Relaxed structures from a DFT study of the aqueous cleavage of the Si-H bond of Si(SiH3)3-H (a cluster model of silicon) by acid hydrolysis with H3O⁺; 3 further explicit waters

They can include metastable forms and fragments. Learned potentials proposed many of the starting structures.

The reactants' complex (19 H, 4 O and 4 Si atoms, charge +1, singlet), relaxed in B3LYP-D4 in a continuum of water:
27
pbc="F F F"
Si 1.903 1.47 -0.56
Si 0.119 1.073 0.912
Si -0.218 2.981 2.239
Si 0.561 -0.765 2.303
H -1.119 0.816 0.124
O 1.425 -2.605 -1.365
O -0.984 -1.854 -1.88
O -1.073 0.482 -2.976
O -2.359 -1.909 0.299
H 3.136 1.762 0.218
H 1.607 2.637 -1.432
H 2.166 0.294 -1.429
H -1.358 2.782 3.173
H 1.003 3.258 3.041
H -0.505 4.17 1.393
H 0.831 -1.996 1.516
H -0.589 -1.027 3.208
H 1.758 -0.473 3.135
H -0.02 -2.123 -1.661
H 2.059 -1.907 -1.597
H 1.532 -2.724 -0.406
H -0.99 -0.917 -2.286
H -1.533 -1.851 -1.017
H -1.277 1.182 -2.334
H -0.231 0.75 -3.379
H -3.145 -2.473 0.215
H -2.701 -1.034 0.545

The products' complex (19 H, 4 O and 4 Si atoms, charge +1, singlet), relaxed in B3LYP-D4 in a continuum of water:
27
pbc="F F F"
Si -2.196 -0.523 -1.694
Si -0.005 0.306 -1.455
Si 0.065 2.603 -1.942
Si 1.453 -0.885 -2.869
H -2.494 -0.553 2.148
O 0.637 1.612 2.206
O 0.512 0.16 0.144
O 0.577 -2.102 1.579
O 0.742 -0.362 3.717
H -2.565 -0.517 -3.135
H -3.175 0.31 -0.948
H -2.278 -1.919 -1.187
H -0.828 3.358 -1.023
H 1.448 3.13 -1.804
H -0.394 2.813 -3.34
H 1.449 -2.332 -2.526
H 1.013 -0.729 -4.281
H 2.845 -0.375 -2.741
H 1.469 2.117 2.245
H -1.82 -0.43 1.819
H 0.685 0.822 2.922
H 0.598 1.125 1.295
H 0.539 -0.735 0.579
H 1.318 -2.712 1.429
H -0.223 -2.649 1.511
H 0.661 -1.091 3.054
H -0.034 -0.441 4.295
